Relaxed crystal structures

UPt2Si2 (P4/nmm), relaxed in r2SCAN:
{"group": "P4/nmm", "origin": 2, "cell": {"a": 4.268, "c": 9.619}, "sites": [["U", "2c", 0.25, 0.25, 0.2536], ["Pt", "2a", 0.75, 0.25, 0], ["Pt", "2c", 0.25, 0.25, 0.62], ["Si", "2b", 0.75, 0.25, 0.5], ["Si", "2c", 0.25, 0.25, 0.8686]]}

URh2As2 (P4/nmm), relaxed in r2SCAN:
{"group": "P4/nmm", "origin": 2, "cell": {"a": 4.306, "c": 9.697}, "sites": [["U", "2c", 0.25, 0.25, 0.2522], ["Rh", "2a", 0.75, 0.25, 0], ["Rh", "2c", 0.25, 0.25, 0.6164], ["As", "2b", 0.75, 0.25, 0.5], ["As", "2c", 0.25, 0.25, 0.8639]]}

BiThUN2 (P4/nmm), relaxed in r2SCAN:
{"group": "P4/nmm", "origin": 2, "cell": {"a": 3.999, "c": 13.443}, "sites": [["N", "2a", 0.75, 0.25, 0], ["N", "2b", 0.75, 0.25, 0.5], ["U", "2c", 0.25, 0.25, 0.0813], ["Bi", "2c", 0.25, 0.25, 0.763], ["Th", "2c", 0.25, 0.25, 0.4122]]}

TlAuUNTe (P4/nmm), relaxed in r2SCAN:
{"group": "P4/nmm", "origin": 2, "cell": {"a": 3.893, "c": 15.53}, "sites": [["N", "2a", 0.75, 0.25, 0], ["Au", "2b", 0.75, 0.25, 0.5], ["U", "2c", 0.25, 0.25, 0.0743], ["Te", "2c", 0.25, 0.25, 0.8067], ["Tl", "2c", 0.25, 0.25, 0.3389]]}

CsAuUNTe (P4/nmm), relaxed in r2SCAN:
{"group": "P4/nmm", "origin": 2, "cell": {"a": 3.93, "c": 17.398}, "sites": [["N", "2a", 0.75, 0.25, 0], ["Au", "2b", 0.75, 0.25, 0.5], ["U", "2c", 0.25, 0.25, 0.0655], ["Te", "2c", 0.25, 0.25, 0.8262], ["Cs", "2c", 0.25, 0.25, 0.3239]]}

RbAuUNTe (P4/nmm), relaxed in r2SCAN:
{"group": "P4/nmm", "origin": 2, "cell": {"a": 3.919, "c": 16.724}, "sites": [["N", "2a", 0.75, 0.25, 0], ["Au", "2b", 0.75, 0.25, 0.5], ["U", "2c", 0.25, 0.25, 0.0683], ["Te", "2c", 0.25, 0.25, 0.8184], ["Rb", "2c", 0.25, 0.25, 0.3257]]}

CsPtUNSe (P4/nmm), relaxed in PBE:
{"group": "P4/nmm", "origin": 2, "cell": {"a": 3.777, "c": 16.925}, "sites": [["N", "2a", 0.75, 0.25, 0], ["Pt", "2b", 0.75, 0.25, 0.5], ["U", "2c", 0.25, 0.25, 0.071], ["Se", "2c", 0.25, 0.25, 0.8346], ["Cs", "2c", 0.25, 0.25, 0.3233]]}
